Relaxed structures from a DFT study of interstitial C in Si (Fd-3m)

They can include metastable forms and reference structures, such as a clean host or a free molecule. Learned potentials proposed many of the starting structures, and made any amorphous part.

A periodic cell (CSi256, charge +1, net moment 1 μB), relaxed in DD-r2SCAN (8.5% exact exchange):
257
Lattice="-10.8755 10.8755 10.8755 10.8755 -10.8755 10.8755 10.8755 10.8755 -10.8755" pbc="T T T"
Si 12.227 9.519 -6.814
Si 9.502 12.246 -6.809
Si 8.136 8.152 -5.46
Si 13.589 8.151 -5.467
Si 10.864 10.88 -5.463
Si 5.433 5.434 -5.433
Si 5.439 10.878 -5.434
Si 5.444 16.284 -5.386
Si 9.516 4.079 -4.079
Si 6.795 6.797 -4.08
Si 12.226 6.789 -4.116
Si 4.078 9.516 -4.079
Si 9.487 9.523 -4.119
Si 6.8 12.239 -4.076
Si 4.082 4.097 -4.044
Si 4.074 14.935 -4.044
Si 13.577 5.391 -2.788
Si 10.829 8.14 -2.788
Si 5.437 2.733 -2.688
Si 16.313 2.727 -2.719
Si 8.154 5.437 -2.72
Si 2.713 5.451 -2.699
Si 5.438 8.157 -2.72
Si 2.719 10.874 -2.72
Si 8.165 10.875 -2.719
Si 5.443 13.581 -2.699
Si 2.719 16.299 -2.688
Si 14.971 6.731 -1.475
Si 12.169 9.533 -1.475
Si 14.954 1.362 -1.364
Si 12.237 4.077 -1.367
Si 4.079 6.807 -1.351
Si 9.514 6.8 -1.367
Si 6.8 9.517 -1.364
Si 4.078 12.224 -1.351
Si 4.075 1.366 -1.341
Si 9.528 1.363 -1.343
Si 1.347 4.09 -1.347
Si 6.801 4.091 -1.343
Si 1.355 14.941 -1.343
Si 4.081 17.666 -1.341
Si 1.353 20.395 -1.341
Si 13.463 8.025 -0.238
Si 5.44 0.002 0.008
Si 10.888 0.001 0.008
Si 16.307 0.004 0.002
Si 21.74 0.009 0.008
Si 2.71 2.73 0.008
Si 8.164 2.726 0.005
Si 13.597 2.722 -0.004
Si 5.438 5.45 0.008
Si 10.882 5.444 -0.006
Si 2.715 8.163 0.002
Si 8.16 8.159 -0.004
Si 5.441 10.869 0.002
Si 2.718 13.582 0.008
Si -0.007 16.306 0.005
Si 5.447 16.302 0.008
Si 2.717 19.03 0.008
Si 4.078 -1.36 1.361
Si 14.954 -1.36 1.358
Si 20.381 -1.357 1.36
Si 1.337 1.382 1.363
Si 6.802 1.364 1.36
Si 12.245 1.364 1.363
Si 17.663 1.368 1.358
Si 4.075 4.088 1.36
Si 9.524 4.086 1.36
Si 14.951 4.084 1.358
Si 1.351 6.806 1.358
Si 6.801 6.807 1.363
Si 12.239 6.802 1.372
Si 4.078 9.516 1.358
Si 9.521 9.513 1.358
Si 1.355 12.225 1.363
Si 6.805 12.226 1.358
Si 4.081 14.944 1.36
Si 1.354 17.667 1.36
Si 2.708 0.01 2.709
Si 8.165 0.002 2.711
Si 13.605 0.003 2.718
Si 19.021 0.005 2.714
Si 5.44 2.727 2.711
Si 10.885 2.727 2.716
Si 16.31 2.727 2.722
Si -0.036 2.754 2.712
Si 2.714 5.449 2.714
Si 8.164 5.448 2.716
Si 13.606 5.442 2.727
Si -0.008 8.16 2.722
Si 5.44 8.167 2.718
Si 10.88 8.169 2.727
Si -2.724 10.863 2.727
Si 2.716 10.865 2.718
Si 8.165 10.872 2.722
Si -0.008 13.584 2.716
Si 5.443 13.583 2.714
Si 2.716 16.304 2.711
Si -0.009 19.03 2.711
Si 14.951 -4.083 4.083
Si 6.805 -1.362 4.062
Si 12.249 -1.363 4.068
Si 17.658 -1.357 4.068
Si 4.075 1.367 4.062
Si 9.526 1.363 4.067
Si 14.956 1.364 4.083
Si 1.348 4.091 4.067
Si 6.801 4.088 4.067
Si 12.236 4.085 4.085
Si -1.374 6.807 4.081
Si 4.075 6.811 4.068
Si 9.523 6.799 4.085
Si 1.355 9.513 4.083
Si 6.802 9.518 4.083
Si -1.367 12.233 4.085
Si 4.081 12.221 4.068
Si -4.08 14.946 4.085
Si 1.356 14.944 4.067
Si 6.809 14.94 4.067
Si -1.37 17.669 4.067
Si 4.081 17.665 4.062
Si 14.917 6.748 4.181
Si 12.186 9.479 4.181
Si -4.03 9.553 4.182
Si 8.168 -2.723 5.413
Si 13.593 -2.721 5.441
Si 5.443 0.005 5.409
Si 10.896 0.004 5.415
Si -2.722 2.727 5.435
Si 2.714 2.73 5.413
Si 8.167 2.729 5.417
Si 13.598 2.723 5.443
Si -0.009 5.44 5.435
Si 10.879 5.441 5.449
Si 5.442 5.458 5.415
Si 2.716 8.155 5.441
Si 8.16 8.16 5.443
Si -0.004 10.871 5.443
Si 5.44 10.877 5.441
Si -2.723 13.591 5.449
Si 2.715 13.574 5.415
Si -0.011 16.303 5.417
Si 5.442 16.302 5.413
Si -2.69 8.15 5.489
Si 13.572 8.135 5.516
Si -5.416 10.897 5.516
Si 10.847 10.882 5.489
Si 9.516 -6.798 6.8
Si 6.81 -4.092 6.761
Si 12.231 -4.082 6.8
Si 4.078 -1.36 6.752
Si 9.545 -1.367 6.757
Si 1.346 1.372 6.761
Si 6.805 1.368 6.76
Si 12.237 1.359 6.795
Si -1.36 4.078 6.8
Si 4.071 4.107 6.757
Si 9.515 4.077 6.797
Si -4.074 6.793 6.826
Si 1.355 6.794 6.8
Si 6.797 6.799 6.795
Si -6.797 9.516 6.834
Si -1.341 9.52 6.831
Si 4.078 9.516 6.797
Si 9.497 9.512 6.831
Si 1.359 12.233 6.795
Si 6.801 12.238 6.8
Si 4.085 14.925 6.757
Si 12.216 6.778 6.853
Si -4.06 12.254 6.853
Si 5.443 -2.724 8.094
Si 2.714 0.005 8.094
Si 8.202 0.017 8.088
Si 5.454 2.765 8.088
Si 10.868 -8.149 8.172
Si 8.152 -5.433 8.153
Si 10.867 -2.719 8.156
Si 0.004 2.714 8.153
Si 10.877 2.72 8.155
Si -2.711 5.43 8.172
Si 2.719 5.429 8.156
Si 8.157 5.44 8.155
Si -5.434 8.153 8.181
Si 0.013 8.151 8.176
Si 5.437 8.156 8.156
Si 10.861 8.157 8.188
Si -8.161 10.879 8.181
Si -2.705 10.875 8.188
Si 2.72 10.875 8.156
Si 8.143 10.881 8.176
Si -0.001 13.592 8.155
Si 6.863 -1.377 9.401
Si 4.061 1.425 9.4
Si 9.504 -9.505 9.528
Si 6.786 -6.776 9.522
Si 9.494 -4.068 9.522
Si 12.232 -1.36 9.512
Si -1.338 1.349 9.522
Si 9.517 1.357 9.509
Si -4.067 4.067 9.528
Si 1.37 4.056 9.522
Si 6.794 4.08 9.509
Si -1.348 6.785 9.528
Si 4.077 6.794 9.512
Si 9.503 6.793 9.533
Si -4.072 9.513 9.535
Si 1.37 9.516 9.524
Si 6.786 9.515 9.524
Si 5.568 0.131 10.638
Si 8.141 -8.138 10.881
Si 5.415 -5.409 10.881
Si 10.857 -5.422 10.881
Si 8.127 -2.697 10.881
Si 0.029 -0.023 10.88
Si 10.872 -0.003 10.871
Si -2.7 2.703 10.881
Si 2.741 2.689 10.88
Si 8.15 2.712 10.87
Si 0.015 5.419 10.881
Si 5.435 5.434 10.871
Si -2.708 8.147 10.884
Si 2.725 8.153 10.877
Si 8.144 8.156 10.884
Si 4.077 -1.36 11.517
Si 9.461 -6.742 12.241
Si 9.51 -1.357 12.234
Si 6.792 1.354 12.248
Si -1.305 4.023 12.241
Si 4.081 4.073 12.234
Si 9.508 4.07 12.236
Si -4.056 6.774 12.238
Si 1.368 6.789 12.234
Si 6.787 6.793 12.238
Si -1.35 9.513 12.236
Si 6.659 -3.94 12.259
Si 1.498 1.221 12.259
C 4.078 -1.36 13.279
Si 8.075 -5.357 13.592
Si 0.081 2.637 13.592
Si 5.425 2.714 13.603
Si -2.683 5.402 13.588
Si 2.722 5.429 13.597
Si 8.146 5.43 13.591
Si -5.428 8.146 13.585
Si 0.011 8.151 13.59
Si 5.427 8.154 13.593
Si 5.328 -2.61 13.832
Si 2.828 -0.11 13.832
Si -1.346 6.785 14.942
Si 6.787 -6.783 14.957
Si -1.345 1.349 14.957
Si 1.37 4.064 14.957
Si 4.115 1.408 15.057
Si -2.71 2.716 16.311
Si 0.002 5.429 16.311
Si 2.712 2.747 16.365
Si 1.355 1.363 17.701

A periodic cell (CSi256), relaxed in DD-r2SCAN (8.5% exact exchange):
257
Lattice="-10.8755 10.8755 10.8755 10.8755 -10.8755 10.8755 10.8755 10.8755 -10.8755" pbc="T T T"
Si 10.862 8.16 -8.154
Si 9.475 6.819 -6.802
Si 12.227 9.512 -6.793
Si 9.497 12.216 -6.796
Si 6.793 14.946 -6.793
Si 6.903 9.622 -6.547
Si 10.848 5.452 -5.445
Si 13.589 8.157 -5.433
Si 10.873 10.873 -5.43
Si 8.153 13.592 -5.43
Si 5.438 16.308 -5.433
Si 5.451 5.374 -5.315
Si 8.22 8.143 -5.315
Si 5.424 10.939 -5.316
Si 9.51 4.084 -4.074
Si 12.224 6.798 -4.078
Si 4.078 14.944 -4.078
Si 4.065 4.031 -4.007
Si 6.803 6.791 -4.012
Si 4.071 9.523 -4.012
Si 9.563 9.529 -4.007
Si 6.809 12.282 -4.007
Si 5.442 2.688 -2.675
Si 2.709 5.429 -2.682
Si 8.169 5.425 -2.68
Si 13.59 5.434 -2.723
Si 5.437 8.157 -2.673
Si 10.906 8.152 -2.675
Si 2.706 10.888 -2.68
Si 8.165 10.884 -2.682
Si 5.433 13.625 -2.675
Si 9.525 1.356 -1.356
Si 12.238 4.069 -1.356
Si 17.668 4.07 -1.365
Si 14.952 6.794 -1.362
Si 4.074 17.672 -1.362
Si 4.073 1.337 -1.334
Si 1.348 4.068 -1.338
Si 6.801 4.065 -1.333
Si 4.072 6.792 -1.33
Si 9.529 6.793 -1.333
Si 1.346 9.521 -1.333
Si 6.802 9.521 -1.33
Si 4.073 12.248 -1.333
Si 2.712 2.707 0.013
Si 8.168 2.704 0.012
Si 13.607 2.701 -0.009
Si 19.025 2.703 -0.001
Si -0.012 5.432 0.013
Si 5.439 5.43 0.018
Si 10.89 5.426 0.012
Si 16.31 5.429 -0.004
Si 2.71 8.159 0.018
Si 8.164 8.155 0.018
Si 5.435 10.884 0.018
Si 2.706 13.609 0.012
Si 2.71 19.03 -0.004
Si 1.347 1.347 1.362
Si 6.803 1.346 1.366
Si 12.327 1.267 1.36
Si 17.655 1.341 1.352
Si 9.554 4.039 1.367
Si 4.075 4.068 1.368
Si 14.958 4.064 1.356
Si 1.349 6.794 1.368
Si 6.808 6.786 1.37
Si 12.247 6.791 1.366
Si 4.067 9.527 1.37
Si 9.525 9.519 1.368
Si 6.8 12.245 1.368
Si 1.32 12.274 1.367
Si 4.072 14.967 1.366
Si 1.344 17.677 1.356
Si 5.437 -2.719 2.718
Si 10.888 -2.722 2.721
Si 13.749 -0.155 2.679
Si 2.711 -0.011 2.717
Si 8.168 -0.012 2.719
Si 19.004 -0.028 2.718
Si -0.016 2.704 2.721
Si 5.44 2.708 2.719
Si 10.937 2.656 2.707
Si 16.316 2.705 2.721
Si 2.711 5.431 2.72
Si 8.18 5.413 2.716
Si 13.606 5.426 2.719
Si -0.012 8.159 2.719
Si 5.437 8.157 2.718
Si 10.886 8.154 2.719
Si 2.694 10.9 2.716
Si 8.163 10.882 2.72
Si 5.434 13.606 2.719
Si -0.063 13.657 2.707
Si 2.706 16.325 2.719
Si 16.313 -2.719 3.363
Si 4.072 -4.069 4.074
Si 9.523 -4.074 4.083
Si 6.802 -1.369 4.074
Si 12.275 -1.381 4.073
Si 4.075 1.346 4.07
Si 9.539 1.341 4.072
Si 14.975 1.319 4.073
Si 1.347 4.067 4.071
Si 6.806 4.067 4.071
Si 12.253 4.055 4.072
Si -1.373 6.794 4.07
Si 4.075 6.794 4.072
Si 9.527 6.788 4.071
Si 1.347 9.525 4.071
Si 6.799 9.519 4.072
Si 4.069 12.246 4.071
Si -1.378 12.259 4.072
Si 1.335 14.972 4.072
Si 14.847 -4.184 4.329
Si 5.437 -5.423 5.425
Si 10.877 -5.435 5.446
Si 8.161 -2.719 5.443
Si 5.437 -0.015 5.425
Si 10.902 -0.015 5.43
Si 2.713 2.707 5.423
Si 8.171 2.704 5.422
Si 13.609 2.692 5.43
Si -0.012 5.433 5.423
Si 5.441 5.432 5.422
Si 10.89 5.423 5.422
Si -2.735 8.157 5.425
Si 2.712 8.161 5.422
Si 8.162 8.152 5.422
Si -5.439 10.88 5.443
Si -0.015 10.89 5.422
Si 5.433 10.881 5.422
Si -2.734 13.622 5.43
Si 2.704 13.609 5.422
Si 13.53 -2.705 5.56
Si 9.516 -6.797 6.798
Si 6.797 -4.078 6.799
Si 4.077 -1.36 6.799
Si 9.526 -1.36 6.798
Si 6.803 1.339 6.771
Si 1.359 1.359 6.798
Si 12.24 1.354 6.801
Si -1.36 4.078 6.798
Si 4.076 4.066 6.767
Si 9.524 4.07 6.78
Si -4.08 6.797 6.799
Si 1.346 6.795 6.767
Si 6.798 6.796 6.778
Si 12.254 6.791 6.771
Si -6.797 9.517 6.799
Si -1.38 9.522 6.771
Si 4.076 9.518 6.778
Si 9.528 9.518 6.767
Si -4.08 12.245 6.798
Si 1.351 12.243 6.78
Si 6.799 12.248 6.767
Si 4.072 14.974 6.771
Si 12.187 -4.091 6.869
Si 5.436 2.694 8.112
Si 2.707 5.426 8.109
Si 8.162 5.432 8.126
Si -0.026 8.155 8.112
Si 5.437 8.157 8.132
Si 10.9 8.158 8.112
Si 2.712 10.882 8.126
Si 8.167 10.887 8.109
Si 5.438 13.619 8.112
Si 10.874 -8.158 8.159
Si 8.154 -5.44 8.16
Si 5.437 -2.719 8.158
Si 10.844 -2.714 8.201
Si 2.721 0.002 8.16
Si 8.16 0.003 8.153
Si 0.001 2.72 8.159
Si 10.875 2.718 8.153
Si -2.717 5.44 8.16
Si 13.591 5.433 8.153
Si -5.438 8.157 8.158
Si -8.16 10.873 8.16
Si -2.716 10.88 8.153
Si -0.001 13.595 8.153
Si 9.493 -4.083 9.541
Si 1.382 -1.355 9.541
Si 6.798 -1.356 9.513
Si -1.35 1.37 9.537
Si 4.082 1.368 9.511
Si 9.512 1.369 9.519
Si 6.799 4.043 9.451
Si -4.074 4.101 9.541
Si 1.366 4.085 9.506
Si 12.225 4.082 9.519
Si -1.351 6.801 9.511
Si 4.057 6.777 9.458
Si 9.551 6.795 9.451
Si -4.075 9.517 9.513
Si 1.324 9.518 9.451
Si 6.817 9.537 9.458
Si 12.226 9.512 9.511
Si 9.509 12.228 9.506
Si 4.076 12.27 9.451
Si 5.425 5.385 10.777
Si 2.665 8.144 10.777
Si 8.209 8.169 10.777
Si 5.45 10.928 10.777
Si 2.734 -2.722 10.888
Si 8.14 -2.716 10.888
Si 0.011 0.006 10.889
Si 5.44 0.008 10.871
Si 10.86 0.012 10.888
Si -2.714 2.731 10.889
Si 2.725 2.735 10.875
Si 8.143 2.737 10.867
Si 0.015 5.445 10.875
Si -5.441 5.453 10.888
Si 10.857 5.451 10.867
Si -2.711 8.159 10.871
Si -5.436 10.86 10.888
Si 0.017 10.862 10.867
Si 10.859 10.869 10.875
Si 6.662 6.932 11.991
Si 4.212 9.381 11.991
Si 9.503 -6.81 12.237
Si 6.786 -4.083 12.236
Si 4.088 -1.354 12.236
Si 9.503 -1.353 12.241
Si 1.372 1.372 12.237
Si 6.792 1.374 12.232
Si -1.348 4.091 12.237
Si 4.095 4.097 12.228
Si 9.423 4.171 12.235
Si -4.074 6.808 12.236
Si 1.377 6.815 12.227
Si -6.803 9.505 12.236
Si -1.346 9.511 12.232
Si 9.497 9.498 12.228
C 5.437 8.157 12.511
Si 8.145 -5.445 13.592
Si 5.437 -2.719 13.594
Si 2.729 0.007 13.592
Si 8.144 0.012 13.594
Si 0.014 2.734 13.596
Si 5.434 2.732 13.597
Si -2.712 5.449 13.592
Si 2.746 5.465 13.594
Si 8.001 5.593 13.555
Si 4.087 -4.084 14.95
Si 1.372 -1.357 14.946
Si 6.787 -1.354 14.95
Si -1.349 1.371 14.947
Si -4.076 4.092 14.946
Si 6.775 4.119 14.949
Si 4.082 1.367 14.958
Si 1.377 4.097 14.955
Si 2.734 -2.719 16.3
Si 0.011 0.005 16.298
Si -2.714 2.731 16.298
Si 2.721 2.721 16.321
Si 1.359 1.36 17.674

A periodic cell (CSi256, charge -1, net moment 1 μB), relaxed in DD-r2SCAN (8.5% exact exchange):
257
Lattice="-10.8755 10.8755 10.8755 10.8755 -10.8755 10.8755 10.8755 10.8755 -10.8755" pbc="T T T"
Si 10.856 8.158 -8.156
Si 9.469 6.817 -6.805
Si 12.221 9.51 -6.793
Si 9.49 12.211 -6.795
Si 6.792 14.94 -6.793
Si 6.891 9.613 -6.547
Si 10.844 5.455 -5.447
Si 13.586 8.158 -5.433
Si 10.867 10.87 -5.427
Si 8.151 13.59 -5.423
Si 5.438 16.305 -5.433
Si 5.442 5.378 -5.33
Si 8.216 8.152 -5.33
Si 5.451 10.943 -5.311
Si 9.509 4.085 -4.074
Si 12.221 6.799 -4.077
Si 4.079 14.938 -4.08
Si 4.072 4.036 -4.006
Si 6.802 6.792 -4.026
Si 4.075 9.518 -4.03
Si 9.558 9.522 -4.006
Si 6.806 12.292 -3.989
Si 5.438 2.688 -2.671
Si 10.874 2.72 -2.722
Si 2.708 5.427 -2.681
Si 8.163 5.431 -2.686
Si 13.588 5.435 -2.723
Si 5.437 8.157 -2.682
Si 10.906 8.156 -2.671
Si 2.714 10.88 -2.689
Si 8.167 10.886 -2.681
Si 5.434 13.635 -2.664
Si 9.528 1.354 -1.355
Si 12.24 4.066 -1.355
Si 17.667 4.067 -1.363
Si 14.953 6.793 -1.362
Si 4.074 17.671 -1.363
Si 4.074 1.334 -1.331
Si 1.35 4.066 -1.337
Si 6.803 4.066 -1.334
Si 4.074 6.792 -1.334
Si 9.528 6.791 -1.334
Si 1.348 9.522 -1.335
Si 6.801 9.52 -1.334
Si 4.072 12.246 -1.335
Si 2.71 2.704 0.017
Si 8.169 2.705 0.011
Si 13.602 2.695 -0.005
Si 19.021 2.698 0.002
Si -0.014 5.429 0.015
Si 5.439 5.43 0.016
Si 10.889 5.425 0.011
Si 16.308 5.427 -0.003
Si 2.711 8.157 0.015
Si 8.164 8.155 0.016
Si -0.013 10.887 0.011
Si 5.437 10.883 0.015
Si 2.706 13.607 0.011
Si 2.709 19.028 -0.005
Si 1.343 1.344 1.364
Si 6.805 1.346 1.366
Si 12.339 1.255 1.374
Si 17.653 1.332 1.351
Si 9.556 4.038 1.369
Si 4.075 4.067 1.368
Si 14.958 4.058 1.356
Si 1.349 6.794 1.367
Si 6.807 6.787 1.369
Si 12.248 6.789 1.366
Si 4.067 9.527 1.368
Si 9.526 9.519 1.368
Si 6.8 12.245 1.367
Si 1.319 12.274 1.369
Si 4.071 14.967 1.366
Si 1.341 17.678 1.355
Si 5.438 -2.717 2.721
Si 10.895 -2.721 2.721
Si 13.79 -0.196 2.677
Si 2.708 -0.014 2.718
Si 8.172 -0.012 2.718
Si 18.994 -0.037 2.729
Si -0.02 2.7 2.726
Si 5.441 2.706 2.719
Si 10.94 2.654 2.702
Si 16.314 2.699 2.721
Si 2.711 5.43 2.72
Si 8.18 5.414 2.714
Si 13.606 5.422 2.718
Si -0.012 8.159 2.719
Si 5.437 8.157 2.717
Si 10.888 8.153 2.719
Si 2.694 10.899 2.715
Si 8.164 10.883 2.721
Si 5.435 13.606 2.719
Si -0.064 13.658 2.706
Si 2.704 16.326 2.718
Si 16.114 -2.521 3.389
Si 4.071 -4.068 4.074
Si 9.529 -4.074 4.083
Si 6.805 -1.368 4.075
Si 12.294 -1.394 4.074
Si 4.075 1.344 4.069
Si 9.545 1.339 4.071
Si 14.988 1.299 4.074
Si 12.255 4.049 4.071
Si 1.346 4.066 4.072
Si 6.808 4.065 4.071
Si -1.374 6.794 4.07
Si 4.076 6.794 4.072
Si 9.529 6.786 4.071
Si 1.347 9.525 4.071
Si 6.8 9.518 4.072
Si 4.069 12.247 4.071
Si -1.38 12.26 4.072
Si 1.334 14.973 4.072
Si 14.857 -4.172 4.329
Si 5.437 -5.421 5.424
Si 8.165 -2.72 5.442
Si 5.438 -0.015 5.426
Si 10.913 -0.023 5.421
Si 2.713 2.705 5.422
Si 8.174 2.701 5.421
Si 13.617 2.68 5.421
Si -0.012 5.433 5.424
Si 5.443 5.43 5.422
Si 10.893 5.419 5.421
Si -2.736 8.157 5.424
Si 2.713 8.161 5.422
Si 8.164 8.151 5.422
Si -5.439 10.884 5.443
Si -0.016 10.891 5.421
Si 5.433 10.881 5.422
Si -2.737 13.625 5.428
Si 2.703 13.61 5.421
Si 10.88 -5.433 5.452
Si 13.526 -2.733 5.564
Si 9.516 -6.797 6.799
Si 6.799 -4.078 6.798
Si 4.076 -1.36 6.799
Si 9.531 -1.36 6.796
Si 6.803 1.34 6.771
Si 12.245 1.349 6.797
Si 1.357 1.357 6.798
Si -1.36 4.078 6.799
Si 4.076 4.063 6.766
Si 9.525 4.069 6.779
Si -4.08 6.795 6.798
Si 1.346 6.796 6.769
Si 6.799 6.795 6.779
Si 12.254 6.791 6.771
Si -6.797 9.518 6.799
Si -1.382 9.522 6.769
Si 4.076 9.518 6.779
Si 9.531 9.518 6.766
Si -4.08 12.248 6.799
Si 1.35 12.244 6.779
Si 6.798 12.247 6.769
Si 4.072 14.976 6.769
Si 12.178 -4.088 6.886
Si 8.163 0.001 8.15
Si 5.438 2.695 8.114
Si 10.879 2.715 8.15
Si 2.709 5.425 8.108
Si 8.164 5.43 8.126
Si 13.592 5.431 8.15
Si -0.027 8.159 8.111
Si 5.437 8.156 8.133
Si 10.899 8.156 8.114
Si 2.711 10.883 8.126
Si 8.169 10.885 8.108
Si 5.435 13.621 8.111
Si 10.874 -8.159 8.161
Si 8.152 -5.442 8.163
Si 5.437 -2.719 8.157
Si 10.835 -2.716 8.212
Si 2.721 0.003 8.162
Si 0.002 2.72 8.161
Si -2.716 5.441 8.163
Si -5.438 8.157 8.157
Si -8.161 10.873 8.162
Si -2.717 10.882 8.152
Si 1.321 9.52 9.449
Si 4.074 12.272 9.449
Si 9.486 -4.083 9.549
Si 1.384 -1.355 9.545
Si 6.798 -1.356 9.513
Si -1.348 1.368 9.539
Si 4.082 1.37 9.512
Si 9.513 1.369 9.518
Si 6.797 4.047 9.454
Si -4.074 4.108 9.549
Si 1.367 4.085 9.507
Si 12.225 4.081 9.518
Si -1.349 6.802 9.512
Si 4.058 6.773 9.456
Si 9.547 6.797 9.454
Si -4.074 9.517 9.514
Si 6.821 9.536 9.456
Si 12.224 9.512 9.512
Si 9.509 12.227 9.507
Si 5.433 5.396 10.78
Si 2.667 8.145 10.764
Si 8.197 8.161 10.78
Si 5.448 10.927 10.764
Si 2.736 -2.721 10.89
Si 8.135 -2.717 10.894
Si 0.015 0.008 10.892
Si 5.441 0.009 10.87
Si -2.711 2.732 10.891
Si 2.729 2.74 10.879
Si 8.145 2.738 10.865
Si 0.02 5.448 10.877
Si 10.856 5.449 10.865
Si -5.44 5.459 10.894
Si -2.709 8.161 10.872
Si -5.436 10.858 10.89
Si 0.023 10.868 10.87
Si 10.854 10.865 10.879
Si 6.657 6.937 12.019
Si 4.228 9.366 11.972
Si 9.501 -6.813 12.238
Si 6.782 -4.085 12.24
Si 4.09 -1.354 12.237
Si 9.502 -1.352 12.241
Si 1.374 1.375 12.24
Si 6.792 1.377 12.231
Si -1.344 4.093 12.238
Si 4.098 4.108 12.228
Si 9.422 4.172 12.237
Si -4.072 6.812 12.24
Si 1.387 6.817 12.227
Si -6.804 9.503 12.237
Si -1.34 9.511 12.231
Si 9.486 9.496 12.228
C 5.439 8.155 12.526
Si 7.998 5.596 13.546
Si 8.144 -5.448 13.594
Si 5.435 -2.719 13.597
Si 2.732 0.01 13.593
Si 8.144 0.014 13.594
Si 0.018 2.738 13.601
Si 5.435 2.738 13.595
Si -2.709 5.45 13.594
Si 2.755 5.475 13.605
Si 1.375 -1.356 14.945
Si 6.786 -1.353 14.95
Si -1.347 1.372 14.947
Si -4.075 4.092 14.946
Si 6.777 4.125 14.946
Si 4.086 -4.086 14.951
Si 4.083 1.373 14.958
Si 1.383 4.104 14.956
Si 2.734 -2.72 16.301
Si 0.014 0.005 16.298
Si -2.715 2.73 16.3
Si 2.724 2.726 16.324
Si 1.361 1.361 17.673
